Relaxed point defects in CuAsSe (Pbcn)

Each is one defect in a periodic cell, named by the atoms that it adds and removes. Nearby atoms may have rearranged, and its site needn't be the most stable one. Unless it was free, the lattice is the bulk crystal's, which may come from another functional.

One As vacancy (As47Cu48Se48, charge -2, atomic moments summing to 0.8 μB), relaxed in HSE06:
143
Lattice="0 -13.5713 0 11.7849 -6.7857 0 0 0 19.2654" pbc="T T T"
Se 3.976 -15.633 0.227
Se 3.973 -8.844 0.229
Se 1.977 -5.457 0.23
As 5.739 -12.35 0.292
Se 2.023 -12.242 0.306
As 0.248 -8.986 0.345
As 5.769 -5.56 0.284
As 0.214 -2.141 0.293
Cu 7.925 -16.022 0.575
Cu 9.856 -12.621 0.598
Cu 7.946 -9.184 0.574
Cu 9.946 -5.728 0.617
Cu 3.962 -15.69 2.622
Cu 3.953 -8.901 2.623
Cu 1.964 -5.511 2.624
Cu 1.985 -12.316 2.672
As 11.633 -15.938 2.794
As 6.104 -12.56 2.773
As 11.632 -9.154 2.77
As 6.108 -5.776 2.766
Se 7.862 -16.037 2.98
Se 9.882 -12.641 3.001
Se 7.855 -9.251 2.981
Se 9.858 -5.865 3.017
Se 3.971 -6.615 3.421
Se 1.957 -3.228 3.442
Se 3.992 -13.423 3.457
As 5.745 -10.229 3.527
Se 1.962 -10.014 3.456
As 5.755 -3.447 3.524
As 0.176 -13.608 3.553
As 0.19 -6.832 3.568
Cu 9.858 -17.148 3.798
Cu 7.883 -13.767 3.786
Cu 9.852 -10.358 3.786
Cu 7.871 -6.992 3.797
Cu 3.95 -13.788 5.825
Cu 1.978 -10.386 5.828
Cu 3.936 -6.991 5.799
Cu 1.977 -3.615 5.821
As 6.071 -17.033 6.052
As 11.637 -13.632 6.081
As 6.067 -10.238 6.06
As 11.641 -6.856 6.08
Se 9.854 -16.813 6.187
Se 7.838 -13.421 6.174
Se 9.851 -10.014 6.166
Se 7.84 -6.639 6.177
Se 1.964 -12.66 6.627
Se 3.974 -9.259 6.629
Se 3.977 -2.491 6.621
Se 1.961 -5.88 6.652
As 5.719 -12.573 6.832
As 0.202 -9.18 6.836
As 5.716 -5.798 6.81
As 0.2 -2.403 6.832
Cu 9.85 -19.101 6.978
Cu 7.851 -15.707 6.978
Cu 9.843 -12.298 6.958
Cu 7.848 -8.921 6.987
Cu 1.993 -12.621 9.025
Cu 3.897 -9.229 9.027
Cu 3.92 -2.46 9.017
Cu 1.994 -5.887 9.052
As 11.619 -15.783 9.311
As 6.073 -12.37 9.315
As 11.616 -8.994 9.304
As 6.077 -5.601 9.286
Se 9.848 -19.051 9.374
Se 7.841 -15.651 9.37
Se 9.836 -12.236 9.353
Se 7.832 -8.876 9.379
Se 3.944 -11.478 9.901
Se 3.955 -4.71 9.879
Se 1.971 -1.309 9.865
As 5.715 -14.766 9.967
As 0.198 -11.371 9.976
Se 1.956 -8.118 9.967
As 5.709 -7.984 9.976
As 0.195 -4.594 9.968
Cu 7.88 -17.913 10.199
Cu 9.813 -14.494 10.181
Cu 9.804 -7.731 10.225
Cu 7.881 -11.122 10.251
Cu 3.842 -11.379 12.311
Cu 3.925 -4.689 12.281
Cu 1.956 -1.236 12.272
As 11.608 -17.975 12.444
As 6.07 -14.571 12.444
As 11.609 -11.203 12.444
Cu 1.956 -8.196 12.416
As 6.067 -7.788 12.462
Se 7.774 -17.919 12.569
Se 9.843 -14.443 12.562
Se 7.813 -11.103 12.639
Se 9.828 -7.729 12.607
Se 3.96 -13.703 13.083
Se 3.944 -6.955 13.117
Se 1.946 -3.527 13.063
As 0.143 -13.537 13.199
As 5.713 -10.133 13.211
As 0.176 -6.752 13.214
As 5.706 -3.347 13.183
Cu 9.765 -16.723 13.267
Se 1.87 -10.421 13.304
Cu 7.863 -13.377 13.45
Cu 9.821 -9.984 13.429
Cu 7.865 -6.594 13.452
Cu 1.974 -3.133 15.442
Cu 3.937 -13.275 15.485
Cu 3.837 -6.628 15.546
Se 9.758 -16.976 15.612
As 11.678 -20.163 15.651
As 6.048 -16.92 15.708
As 11.64 -13.515 15.743
As 6.036 -10.137 15.743
Se 7.852 -13.678 15.825
Se 9.865 -10.299 15.811
Se 7.87 -6.923 15.826
Se 1.957 -14.448 16.233
Se 3.904 -10.993 16.219
Se 1.863 -7.838 16.225
Se 3.925 -4.303 16.245
As 5.717 -14.545 16.436
As 0.203 -4.36 16.439
Cu 9.957 -7.989 16.533
As 5.729 -7.764 16.451
Cu 7.932 -4.605 16.547
Cu 11.566 -18.007 16.587
Cu 9.833 -14.828 16.626
Cu 7.876 -11.407 16.634
Cu 2.029 -14.44 18.624
Cu 3.926 -11.102 18.616
Cu 2.009 -7.7 18.61
Cu 3.939 -4.312 18.645
As 11.719 -18.09 18.89
As 6.117 -14.747 18.907
As 11.642 -11.333 18.911
As 6.111 -7.955 18.914
Se 9.9 -14.877 19.018
Se 7.899 -11.462 19.03
Se 9.887 -8.013 18.979
Se 7.923 -4.695 18.976

One As vacancy (As47Cu48Se48, charge -3), relaxed in HSE06:
143
Lattice="0 -13.5713 0 11.7849 -6.7857 0 0 0 19.2654" pbc="T T T"
Se 3.976 -15.623 0.231
Se 3.975 -8.841 0.226
Se 1.977 -5.451 0.233
As 5.739 -12.343 0.282
Se 1.997 -12.228 0.279
As 0.24 -8.982 0.336
As 5.761 -5.553 0.284
As 0.225 -2.129 0.277
Cu 9.972 -19.286 0.599
Cu 7.927 -16.01 0.564
Cu 9.862 -12.596 0.601
Cu 7.957 -9.155 0.565
Cu 3.964 -15.68 2.624
Cu 1.981 -12.304 2.643
Cu 3.952 -8.895 2.619
Cu 1.961 -5.504 2.625
As 11.63 -15.922 2.788
As 6.103 -12.554 2.763
As 11.633 -9.142 2.757
As 6.101 -5.769 2.763
Se 7.864 -16.029 2.976
Se 9.884 -12.626 3.009
Se 7.858 -9.236 2.977
Se 9.868 -5.854 3.003
Se 3.967 -6.61 3.428
Se 1.956 -3.219 3.441
As 0.182 -13.601 3.543
Se 3.986 -13.407 3.455
As 5.749 -10.222 3.518
Se 1.958 -10.007 3.453
As 5.757 -3.439 3.521
As 0.19 -6.824 3.577
Cu 9.861 -17.138 3.795
Cu 7.882 -13.758 3.78
Cu 9.856 -10.341 3.784
Cu 7.876 -6.972 3.787
Cu 3.951 -13.78 5.824
Cu 1.979 -10.379 5.826
Cu 3.937 -6.986 5.805
Cu 1.979 -3.611 5.82
As 6.074 -17.032 6.049
As 11.638 -13.628 6.091
As 6.068 -10.237 6.053
As 11.642 -6.854 6.074
Se 9.859 -16.808 6.187
Se 7.84 -13.42 6.171
Se 9.854 -10.013 6.167
Se 7.844 -6.637 6.17
Se 1.963 -12.655 6.628
Se 3.977 -9.257 6.632
Se 3.98 -2.486 6.619
Se 1.962 -5.875 6.662
As 5.723 -12.569 6.832
As 0.206 -9.177 6.845
As 5.721 -5.794 6.811
As 0.204 -2.399 6.833
Cu 9.854 -19.099 6.976
Cu 7.852 -15.707 6.979
Cu 9.843 -12.297 6.969
Cu 7.849 -8.919 6.982
Cu 1.992 -12.626 9.029
Cu 3.901 -9.23 9.033
Cu 3.928 -2.463 9.017
Cu 1.996 -5.891 9.064
As 11.617 -15.792 9.321
As 6.075 -12.376 9.315
As 11.617 -9 9.307
As 6.084 -5.605 9.287
Se 9.854 -19.055 9.37
Se 7.846 -15.657 9.37
Se 9.84 -12.247 9.362
Se 7.833 -8.884 9.372
Se 3.947 -11.482 9.902
Se 3.962 -4.713 9.88
Se 1.976 -1.319 9.858
As 5.721 -14.77 9.97
As 0.203 -11.379 9.991
Se 1.956 -8.126 9.973
As 5.716 -7.986 9.981
As 0.198 -4.599 9.979
Cu 7.886 -17.918 10.208
Cu 9.816 -14.503 10.206
Cu 9.805 -7.739 10.221
Cu 7.883 -11.128 10.252
Cu 3.845 -11.389 12.314
Cu 3.935 -4.698 12.283
Cu 1.961 -1.248 12.271
As 6.077 -14.585 12.448
Cu 1.95 -8.206 12.43
As 11.593 -17.997 12.461
As 11.606 -11.216 12.455
As 6.075 -7.798 12.467
Se 7.781 -17.93 12.576
Se 9.846 -14.47 12.585
Se 7.815 -11.109 12.637
Se 9.838 -7.741 12.596
Se 3.966 -13.714 13.083
Se 3.946 -6.966 13.11
Se 1.952 -3.544 13.051
As 0.16 -13.557 13.196
As 5.717 -10.14 13.214
As 0.172 -6.764 13.23
As 5.715 -3.359 13.191
Cu 9.76 -16.76 13.331
Se 1.868 -10.437 13.297
Cu 7.865 -13.389 13.448
Cu 9.821 -9.988 13.436
Cu 7.878 -6.609 13.458
Cu 1.989 -3.183 15.438
Cu 3.926 -13.277 15.492
Cu 3.827 -6.652 15.536
As 11.728 -20.161 15.642
As 6.06 -16.944 15.716
Se 9.739 -16.917 15.677
As 6.043 -10.128 15.747
Se 7.81 -13.626 15.828
As 11.627 -13.528 15.763
Se 9.869 -10.321 15.815
Se 7.888 -6.917 15.835
Se 1.983 -14.509 16.208
Se 3.909 -10.993 16.213
Se 1.855 -7.855 16.23
Se 3.934 -4.339 16.25
As 5.703 -14.56 16.425
As 5.737 -7.757 16.44
As 0.21 -4.378 16.433
Cu 11.591 -18.027 16.508
Cu 9.996 -7.99 16.476
Cu 9.792 -14.766 16.632
Cu 7.942 -4.597 16.584
Cu 7.867 -11.384 16.65
Cu 2.034 -14.429 18.602
Cu 3.919 -11.101 18.611
Cu 2.006 -7.699 18.612
Cu 3.934 -4.3 18.646
As 11.701 -18.057 18.819
As 6.117 -14.741 18.896
As 11.645 -11.322 18.906
Se 9.903 -8.001 18.947
As 6.111 -7.945 18.907
Se 9.895 -14.846 19.029
Se 7.899 -11.44 19.045
Se 7.923 -4.694 19

One As vacancy (As47Cu48Se48, atomic moments summing to 0.8 μB), relaxed in HSE06:
143
Lattice="0 -13.5713 0 11.7849 -6.7857 0 0 0 19.2654" pbc="T T T"
Se 3.97 -15.627 0.228
Se 3.967 -8.84 0.231
Se 1.976 -5.45 0.225
As 5.737 -12.344 0.305
Se 2.012 -12.231 0.313
As 0.244 -8.986 0.322
As 5.777 -5.553 0.29
As 0.209 -2.145 0.303
Cu 7.922 -16.019 0.585
Cu 9.846 -12.628 0.595
Cu 7.932 -9.198 0.587
Cu 9.921 -5.744 0.614
Cu 3.961 -15.691 2.623
Cu 3.956 -8.893 2.624
Cu 1.97 -5.506 2.619
Cu 1.996 -12.313 2.688
As 11.636 -15.949 2.78
As 6.1 -12.564 2.783
As 11.63 -9.169 2.776
As 6.106 -5.778 2.772
Se 7.861 -16.038 2.983
Se 9.879 -12.653 2.99
Se 7.854 -9.258 2.986
Se 9.859 -5.869 3.009
Se 1.969 -10.012 3.443
Se 3.969 -6.615 3.424
Se 1.962 -3.229 3.442
Se 3.988 -13.428 3.464
As 5.746 -10.228 3.54
As 5.758 -3.446 3.533
As 0.176 -13.615 3.552
As 0.194 -6.833 3.554
Cu 9.858 -17.157 3.794
Cu 7.882 -13.773 3.794
Cu 9.847 -10.376 3.789
Cu 7.872 -6.999 3.799
Cu 3.954 -13.802 5.829
Cu 1.975 -10.406 5.816
Cu 3.941 -7.001 5.799
Cu 1.973 -3.621 5.82
As 6.073 -17.036 6.056
As 11.64 -13.63 6.065
As 6.064 -10.238 6.066
As 11.64 -6.852 6.074
Se 9.849 -16.814 6.175
Se 7.844 -13.423 6.178
Se 9.847 -10.02 6.163
Se 7.848 -6.646 6.177
Se 1.963 -12.665 6.624
Se 3.965 -9.266 6.626
Se 1.961 -5.883 6.641
Se 3.974 -2.499 6.624
As 5.723 -12.58 6.834
As 0.196 -9.184 6.818
As 5.723 -5.808 6.813
As 0.193 -2.405 6.829
Cu 9.848 -19.093 6.976
Cu 7.851 -15.706 6.98
Cu 9.846 -12.297 6.958
Cu 7.851 -8.923 6.991
Cu 1.999 -12.627 9.02
Cu 3.901 -9.24 9.023
Cu 1.997 -5.89 9.038
Cu 3.92 -2.47 9.017
As 11.627 -15.777 9.295
As 6.071 -12.371 9.316
As 11.621 -8.986 9.3
As 6.077 -5.605 9.289
Se 9.852 -19.051 9.369
Se 7.844 -15.653 9.371
Se 9.842 -12.241 9.35
Se 7.839 -8.878 9.383
Se 3.942 -11.482 9.91
Se 3.954 -4.716 9.884
Se 1.973 -1.306 9.869
As 5.714 -14.772 9.968
As 0.196 -11.371 9.976
Se 1.958 -8.115 9.956
As 5.712 -7.993 9.979
As 0.196 -4.592 9.964
Cu 7.885 -17.914 10.198
Cu 9.813 -14.493 10.18
Cu 7.886 -11.126 10.248
Cu 9.803 -7.721 10.229
Cu 3.839 -11.382 12.318
Cu 3.927 -4.687 12.284
Cu 1.959 -1.24 12.266
As 11.632 -17.965 12.449
As 6.067 -14.563 12.442
As 11.618 -11.192 12.438
Cu 1.961 -8.197 12.388
As 6.062 -7.787 12.463
Se 7.785 -17.92 12.57
Se 9.856 -14.449 12.559
Se 7.812 -11.103 12.638
Se 9.832 -7.731 12.613
Se 3.952 -13.704 13.091
Se 3.937 -6.956 13.117
Se 1.951 -3.52 13.075
As 0.142 -13.544 13.211
As 5.707 -10.137 13.215
As 0.185 -6.748 13.207
As 5.712 -3.344 13.185
Cu 9.774 -16.718 13.272
Se 1.877 -10.403 13.322
Cu 7.873 -13.376 13.443
Cu 9.818 -9.987 13.426
Cu 7.864 -6.595 13.448
Cu 1.975 -3.111 15.444
Cu 3.949 -13.274 15.479
Cu 3.846 -6.599 15.535
Se 9.753 -16.979 15.611
As 11.658 -20.196 15.659
As 6.05 -16.907 15.704
As 11.639 -13.498 15.73
As 6.03 -10.133 15.744
Se 7.873 -13.676 15.814
Se 9.858 -10.284 15.808
Se 7.863 -6.922 15.821
Se 1.954 -14.421 16.249
Se 3.905 -10.999 16.227
Se 1.869 -7.804 16.22
Se 3.931 -4.279 16.25
As 5.739 -14.528 16.439
As 0.196 -4.337 16.442
As 5.724 -7.753 16.457
Cu 7.93 -4.61 16.537
Cu 11.552 -18.013 16.581
Cu 9.844 -14.83 16.62
Cu 7.877 -11.403 16.632
Cu 9.93 -7.993 16.574
Cu 2.027 -14.433 18.634
Cu 3.92 -11.092 18.624
Cu 2.012 -7.69 18.606
Cu 3.941 -4.307 18.647
As 11.705 -18.108 18.891
As 6.11 -14.742 18.915
As 11.634 -11.337 18.911
As 6.106 -7.954 18.918
Se 9.893 -14.886 19.005
Se 7.89 -11.464 19.022
Se 9.873 -8.027 18.998
Se 7.92 -4.681 18.964

As in place of one Se atom (As49Cu48Se47, charge -1), relaxed in r2SCAN:
144
Lattice="0 -13.5713 0 11.7849 -6.7857 0 0 0 19.2654" pbc="T T T"
Se 3.922 -15.707 0.283
As 1.991 -12.351 0.334
As 5.68 -12.349 0.303
As 0.186 -9.003 0.312
Se 3.907 -8.928 0.286
As 5.693 -5.584 0.309
Se 1.958 -5.524 0.279
As 0.22 -2.162 0.301
Cu 7.896 -9.216 0.544
Cu 7.891 -15.994 0.556
Cu 9.796 -12.603 0.575
Cu 9.79 -5.796 0.562
Cu 3.917 -15.69 2.682
Cu 1.96 -12.277 2.668
Cu 3.92 -8.91 2.682
Cu 1.953 -5.52 2.675
As 11.599 -15.946 2.809
As 6.073 -12.545 2.803
As 11.611 -9.127 2.799
As 6.08 -5.756 2.806
Se 7.864 -15.979 2.95
Se 7.861 -9.194 2.94
Se 9.827 -12.578 2.959
Se 9.832 -5.806 2.951
As 0.19 -13.546 3.536
Se 3.922 -13.427 3.492
As 5.72 -10.183 3.526
Se 1.953 -10.022 3.511
As 0.165 -6.789 3.537
Se 3.921 -6.644 3.481
As 5.718 -3.393 3.524
Se 1.953 -3.254 3.487
Cu 7.864 -13.724 3.747
Cu 7.868 -6.941 3.749
Cu 9.813 -17.119 3.763
Cu 9.825 -10.309 3.755
Cu 3.911 -13.727 5.87
Cu 1.971 -10.344 5.887
Cu 3.909 -6.94 5.866
Cu 1.969 -3.55 5.876
As 6.06 -16.97 6.077
As 11.604 -13.582 6.087
Se 7.84 -13.44 6.141
As 6.063 -10.186 6.079
Se 9.812 -10.041 6.147
As 11.594 -6.806 6.1
Se 7.841 -6.653 6.142
Se 9.811 -16.828 6.152
Se 1.954 -12.599 6.688
Se 3.937 -9.202 6.674
Se 1.959 -5.806 6.682
Se 3.934 -2.417 6.676
As 5.698 -12.553 6.812
As 0.186 -9.154 6.815
As 5.699 -5.766 6.809
As 0.185 -2.365 6.82
Cu 9.808 -19.094 6.948
Cu 9.809 -12.309 6.942
Cu 7.845 -15.706 6.952
Cu 7.848 -8.919 6.952
Cu 1.996 -12.606 9.076
Cu 3.893 -9.207 9.058
Cu 1.997 -5.822 9.072
Cu 3.892 -2.422 9.059
Se 9.807 -19.082 9.345
As 11.583 -15.764 9.312
Se 7.848 -15.693 9.346
As 6.088 -12.364 9.31
Se 9.809 -12.296 9.337
As 11.585 -8.983 9.314
Se 7.851 -8.908 9.347
As 6.087 -5.579 9.305
Se 3.932 -11.449 9.918
Se 1.97 -8.061 9.924
Se 3.932 -4.665 9.917
Se 1.97 -1.275 9.924
As 5.694 -14.777 9.957
As 0.194 -11.379 9.955
As 5.695 -7.991 9.955
As 0.195 -4.598 9.956
Cu 7.886 -17.935 10.208
Cu 9.783 -14.535 10.184
Cu 7.889 -11.15 10.208
Cu 9.786 -7.752 10.19
Cu 3.939 -11.434 12.312
Cu 1.974 -8.049 12.32
Cu 3.939 -4.653 12.311
Cu 1.971 -1.26 12.321
As 11.599 -11.207 12.45
As 11.598 -17.987 12.452
As 6.083 -14.589 12.453
As 6.085 -7.804 12.451
Se 7.847 -17.939 12.59
Se 9.82 -14.551 12.574
Se 7.851 -11.156 12.59
Se 9.825 -7.763 12.58
Se 3.942 -13.701 13.122
Se 1.974 -10.315 13.116
Se 3.943 -6.918 13.121
Se 1.973 -3.53 13.11
As 0.178 -13.557 13.177
As 5.725 -10.169 13.186
As 0.176 -6.78 13.172
As 5.721 -3.384 13.186
Cu 9.812 -16.802 13.387
Cu 7.873 -13.418 13.398
Cu 9.815 -10.016 13.387
Cu 7.874 -6.632 13.399
Cu 3.917 -13.404 15.514
Cu 1.963 -10.036 15.507
Cu 3.919 -6.631 15.513
Cu 1.971 -3.25 15.497
As 6.069 -16.957 15.738
As 11.613 -13.574 15.724
As 6.062 -10.177 15.738
As 11.627 -6.775 15.731
Se 9.834 -17.101 15.769
Se 7.864 -13.709 15.782
Se 9.833 -10.309 15.773
Se 7.865 -6.924 15.783
Se 1.963 -14.565 16.3
Se 3.916 -11.155 16.33
Se 1.957 -7.768 16.308
Se 3.925 -4.376 16.311
As 5.703 -14.593 16.454
As 0.183 -11.201 16.484
As 5.706 -7.814 16.455
As 0.185 -4.419 16.452
Cu 9.826 -14.841 16.59
Cu 7.867 -11.442 16.579
Cu 9.835 -8.044 16.587
Cu 7.87 -4.657 16.581
Cu 2.011 -14.501 18.692
Cu 3.83 -11.17 18.721
Cu 1.986 -7.775 18.698
Cu 3.887 -4.367 18.701
As 11.585 -11.386 18.942
As 11.66 -18.221 18.982
As 6.084 -14.766 18.953
Se 9.821 -14.835 18.984
Se 7.88 -11.458 18.976
As 6.082 -7.991 18.951
Se 9.833 -8.046 18.982
Se 7.867 -4.657 18.976

As in place of one Se atom (As49Cu48Se47, charge +1), relaxed in r2SCAN:
144
Lattice="0 -13.5713 0 11.7849 -6.7857 0 0 0 19.2654" pbc="T T T"
Se 3.919 -15.675 0.303
As 2.007 -12.319 0.335
As 5.693 -12.337 0.319
As 0.188 -8.997 0.314
Se 3.913 -8.905 0.298
As 5.707 -5.561 0.326
Se 1.967 -5.512 0.288
As 0.205 -2.162 0.318
Cu 7.891 -9.213 0.548
Cu 7.892 -15.99 0.552
Cu 9.799 -12.607 0.572
Cu 9.792 -5.8 0.56
Cu 3.921 -15.685 2.689
Cu 1.967 -12.302 2.668
Cu 3.918 -8.903 2.689
Cu 1.957 -5.518 2.68
As 11.598 -15.957 2.806
As 6.07 -12.548 2.815
As 11.604 -9.141 2.812
As 6.077 -5.759 2.818
Se 7.857 -15.979 2.94
Se 7.856 -9.198 2.935
Se 9.825 -5.811 2.946
Se 9.823 -12.591 2.952
Se 3.92 -13.433 3.508
As 5.72 -10.181 3.547
Se 1.958 -10.045 3.493
As 0.168 -6.79 3.545
Se 3.916 -6.646 3.487
As 5.721 -3.391 3.547
Se 1.957 -3.255 3.49
As 0.176 -13.554 3.554
Cu 9.806 -17.122 3.766
Cu 7.866 -13.731 3.757
Cu 9.813 -10.323 3.763
Cu 7.87 -6.951 3.757
Cu 3.917 -13.742 5.886
Cu 1.959 -10.359 5.879
Cu 3.914 -6.949 5.87
Cu 1.959 -3.559 5.879
As 6.059 -16.969 6.093
Se 9.804 -16.831 6.147
As 11.609 -13.577 6.091
Se 7.848 -13.438 6.145
As 6.058 -10.182 6.092
Se 9.807 -10.043 6.147
As 11.601 -6.8 6.109
Se 7.846 -6.653 6.143
Se 1.962 -12.604 6.693
Se 3.925 -9.207 6.674
Se 1.965 -5.811 6.681
Se 3.927 -2.427 6.682
As 5.705 -12.559 6.819
As 0.174 -9.158 6.812
As 5.705 -5.773 6.816
As 0.176 -2.372 6.827
Cu 9.812 -12.304 6.947
Cu 9.806 -19.091 6.953
Cu 7.847 -15.7 6.957
Cu 7.849 -8.915 6.957
Cu 1.998 -12.604 9.086
Cu 3.89 -9.208 9.058
Cu 1.997 -5.822 9.072
Cu 3.89 -2.423 9.065
Se 9.808 -19.077 9.345
As 11.588 -15.758 9.309
Se 7.847 -15.688 9.349
As 6.089 -12.361 9.317
Se 9.812 -12.288 9.34
As 11.586 -8.975 9.319
As 6.085 -5.575 9.313
Se 7.85 -8.902 9.35
Se 3.934 -11.446 9.92
Se 1.971 -8.058 9.923
Se 3.93 -4.665 9.918
Se 1.971 -1.273 9.925
As 5.693 -14.775 9.959
As 0.191 -11.376 9.959
As 5.694 -7.989 9.954
As 0.197 -4.593 9.958
Cu 7.889 -17.929 10.208
Cu 9.781 -14.527 10.182
Cu 7.894 -11.143 10.21
Cu 9.781 -7.744 10.194
Cu 3.936 -11.432 12.314
Cu 1.97 -8.049 12.319
Cu 3.934 -4.65 12.312
Cu 1.97 -1.261 12.32
As 11.6 -17.975 12.453
As 6.074 -14.577 12.458
As 11.6 -11.195 12.451
As 6.076 -7.789 12.452
Se 7.849 -17.927 12.591
Se 9.814 -14.536 12.575
Se 7.85 -11.142 12.592
Se 9.816 -7.75 12.585
Se 3.931 -13.694 13.125
Se 1.974 -10.308 13.118
Se 3.932 -6.911 13.123
Se 1.973 -3.522 13.12
As 0.175 -13.555 13.167
As 5.722 -10.163 13.18
As 0.173 -6.775 13.166
As 5.72 -3.38 13.181
Cu 9.814 -16.784 13.385
Cu 7.869 -13.401 13.394
Cu 9.816 -10.003 13.385
Cu 7.868 -6.615 13.394
Cu 3.909 -13.387 15.511
Cu 1.974 -10.023 15.502
Cu 3.911 -6.6 15.51
Cu 1.978 -3.231 15.499
As 6.071 -16.944 15.727
As 11.614 -13.569 15.714
As 6.061 -10.159 15.726
As 11.616 -6.769 15.714
Se 9.833 -17.09 15.769
Se 7.866 -13.693 15.778
Se 9.831 -10.301 15.772
Se 7.868 -6.909 15.778
Se 1.96 -14.537 16.32
Se 3.925 -11.142 16.346
Se 1.961 -7.753 16.312
Se 3.931 -4.351 16.334
As 5.706 -14.575 16.445
As 5.708 -7.788 16.444
As 0.184 -4.406 16.447
As 0.186 -11.189 16.465
Cu 9.82 -14.832 16.586
Cu 7.863 -11.43 16.576
Cu 9.827 -8.036 16.582
Cu 7.872 -4.648 16.577
Cu 2.008 -14.499 18.698
Cu 3.835 -11.136 18.731
Cu 1.986 -7.76 18.698
Cu 3.887 -4.338 18.715
As 6.081 -14.759 18.939
As 11.593 -11.389 18.937
As 6.081 -7.976 18.935
As 11.656 -18.227 18.959
Se 9.821 -14.84 18.975
Se 7.882 -11.452 18.968
Se 9.824 -8.051 18.974
Se 7.874 -4.651 18.967

As in place of one Se atom (As49Cu48Se47, atomic moments summing to 0.8 μB), relaxed in r2SCAN:
144
Lattice="0 -13.5713 0 11.7849 -6.7857 0 0 0 19.2654" pbc="T T T"
Se 3.919 -15.693 0.296
As 2 -12.333 0.333
As 5.687 -12.347 0.31
As 0.191 -9.005 0.313
Se 3.909 -8.923 0.294
As 5.701 -5.575 0.317
Se 1.964 -5.52 0.283
As 0.212 -2.167 0.31
Cu 7.894 -9.219 0.544
Cu 7.893 -15.995 0.553
Cu 9.798 -12.611 0.572
Cu 9.789 -5.802 0.562
Cu 3.92 -15.689 2.688
Cu 1.963 -12.291 2.667
Cu 3.92 -8.906 2.686
Cu 1.955 -5.518 2.677
As 11.596 -15.951 2.808
As 6.072 -12.546 2.808
As 11.606 -9.134 2.804
As 6.078 -5.759 2.81
Se 7.86 -15.978 2.943
Se 7.859 -9.195 2.935
Se 9.825 -12.584 2.954
Se 9.828 -5.808 2.95
As 0.182 -13.552 3.546
Se 3.922 -13.431 3.499
As 5.721 -10.182 3.536
Se 1.955 -10.035 3.495
As 0.167 -6.788 3.542
Se 3.918 -6.645 3.484
As 5.721 -3.394 3.536
Se 1.954 -3.255 3.487
Cu 9.808 -17.12 3.765
Cu 7.865 -13.726 3.751
Cu 9.819 -10.315 3.758
Cu 7.868 -6.945 3.752
Cu 3.915 -13.734 5.874
Cu 1.964 -10.35 5.878
Cu 3.911 -6.943 5.867
Cu 1.964 -3.552 5.876
As 6.061 -16.968 6.085
Se 9.807 -16.829 6.15
As 11.608 -13.579 6.09
Se 7.844 -13.437 6.142
As 6.061 -10.182 6.086
Se 9.81 -10.041 6.146
As 11.599 -6.801 6.105
Se 7.844 -6.652 6.142
Se 1.96 -12.599 6.687
Se 3.93 -9.204 6.672
Se 1.963 -5.806 6.679
Se 3.931 -2.421 6.677
As 5.701 -12.554 6.813
As 0.18 -9.156 6.813
As 5.702 -5.768 6.81
As 0.181 -2.368 6.822
Cu 9.808 -19.092 6.949
Cu 9.811 -12.305 6.944
Cu 7.847 -15.701 6.955
Cu 7.85 -8.916 6.955
Cu 1.997 -12.607 9.078
Cu 3.892 -9.209 9.056
Cu 1.997 -5.823 9.07
Cu 3.891 -2.424 9.06
Se 9.807 -19.082 9.344
As 11.587 -15.762 9.311
Se 7.847 -15.693 9.348
As 6.088 -12.364 9.312
Se 9.81 -12.293 9.338
As 11.586 -8.98 9.316
Se 7.85 -8.907 9.348
As 6.087 -5.578 9.307
Se 3.933 -11.45 9.916
Se 1.972 -8.06 9.922
Se 3.931 -4.667 9.916
Se 1.971 -1.276 9.923
As 5.693 -14.778 9.957
As 0.193 -11.38 9.956
As 5.694 -7.992 9.954
As 0.196 -4.597 9.956
Cu 7.888 -17.934 10.209
Cu 9.782 -14.532 10.182
Cu 7.891 -11.149 10.21
Cu 9.784 -7.75 10.191
Cu 3.938 -11.438 12.31
Cu 1.973 -8.052 12.319
Cu 3.937 -4.656 12.31
Cu 1.97 -1.263 12.32
As 11.601 -17.984 12.452
As 6.08 -14.587 12.455
As 11.599 -11.205 12.45
As 6.082 -7.801 12.453
Se 7.848 -17.938 12.592
Se 9.818 -14.549 12.574
Se 7.85 -11.154 12.592
Se 9.822 -7.762 12.583
Se 3.937 -13.702 13.121
Se 1.975 -10.315 13.115
Se 3.938 -6.919 13.121
Se 1.973 -3.53 13.114
As 0.176 -13.559 13.171
As 5.723 -10.172 13.182
As 0.175 -6.781 13.168
As 5.721 -3.387 13.182
Cu 9.814 -16.798 13.387
Cu 7.873 -13.415 13.397
Cu 9.815 -10.015 13.387
Cu 7.872 -6.629 13.398
Cu 3.914 -13.403 15.51
Cu 1.97 -10.035 15.502
Cu 3.916 -6.624 15.51
Cu 1.974 -3.246 15.497
As 6.069 -16.956 15.731
As 11.614 -13.578 15.718
As 6.062 -10.174 15.731
As 11.62 -6.779 15.722
Se 9.833 -17.102 15.771
Se 7.865 -13.706 15.781
Se 9.832 -10.312 15.774
Se 7.867 -6.922 15.782
Se 1.962 -14.555 16.311
Se 3.921 -11.156 16.333
Se 1.96 -7.766 16.309
Se 3.927 -4.37 16.32
As 5.705 -14.59 16.448
As 5.707 -7.808 16.45
As 0.185 -4.419 16.448
As 0.186 -11.201 16.47
Cu 9.824 -14.842 16.587
Cu 7.865 -11.441 16.579
Cu 9.831 -8.046 16.586
Cu 7.869 -4.658 16.579
Cu 2.009 -14.502 18.694
Cu 3.836 -11.157 18.72
Cu 1.988 -7.769 18.698
Cu 3.887 -4.355 18.706
As 6.082 -14.768 18.944
As 11.59 -11.392 18.938
As 6.08 -7.988 18.943
As 11.653 -18.229 18.966
Se 9.824 -14.844 18.979
Se 7.882 -11.459 18.972
Se 9.829 -8.052 18.978
Se 7.87 -4.656 18.971
